Relaxed crystal structures

HfZrO4 (P2/c), relaxed in r2SCAN:
{"group": "P2/c", "cell": {"a": 5.662, "b": 5.662, "c": 6.015, "beta": 118.04}, "sites": [["Zr", "2e", 0, 0.1255, 0.25], ["Hf", "2f", 0.5, 0.6248, 0.25], ["O", "4g", 0.2031, 0.1259, 0.6547], ["O", "4g", 0.7006, 0.6238, 0.6523]]}

HfZrO4 (C2/m), relaxed in r2SCAN:
{"group": "C2/m", "cell": {"a": 13.188, "b": 3.976, "c": 7.027, "beta": 107.11}, "sites": [["Zr", "4i", 0.1922, 0, 0.2842], ["Hf", "4i", 0.1013, 0, 0.7081], ["O", "4i", 0.1298, 0, 0.001], ["O", "4i", 0.2596, 0, 0.6478], ["O", "4i", 0.0585, 0, 0.3778], ["O", "4i", 0.3576, 0, 0.2925]]}

Hf3ZrO8 (C2/c), relaxed in r2SCAN:
{"group": "C2/c", "cell": {"a": 11.308, "b": 11.308, "c": 5.999, "beta": 118.1}, "sites": [["Zr", "4e", 0, 0.1872, 0.25], ["Hf", "4e", 0, 0.6875, 0.25], ["Hf", "8f", 0.2506, 0.9375, 0.2529], ["O", "8f", 0.1018, 0.1873, 0.6572], ["O", "8f", 0.1007, 0.6873, 0.6517], ["O", "8f", 0.3514, 0.9376, 0.6563], ["O", "8f", 0.1501, 0.9379, 0.8499]]}

HfZrO4 (C2/m), relaxed in r2SCAN:
{"group": "C2/m", "cell": {"a": 11.352, "b": 4.003, "c": 8.006, "beta": 110.65}, "sites": [["Zr", "4i", 0.1264, 0, 0.1879], ["Hf", "4i", 0.1235, 0, 0.6871], ["O", "4i", 0.3296, 0, 0.2895], ["O", "4i", 0.9234, 0, 0.0869], ["O", "4i", 0.3238, 0, 0.7872], ["O", "4i", 0.9231, 0, 0.5863]]}

Th3ZrO8 (Pm-3m), relaxed in r2SCAN:
{"group": "Pm-3m", "cell": {"a": 5.481}, "sites": [["Zr", "1a", 0, 0, 0], ["Th", "3c", 0, 0.5, 0.5], ["O", "8g", 0.2412, 0.2412, 0.2412]]}

ZrO2 (I41/amd), relaxed in r2SCAN0:
{"group": "I4_1/amd", "origin": 1, "cell": {"a": 3.994, "c": 10.642}, "sites": [["Zr", "4a", 0, 0, 0], ["O", "8e", 0, 0, 0.2011]]}
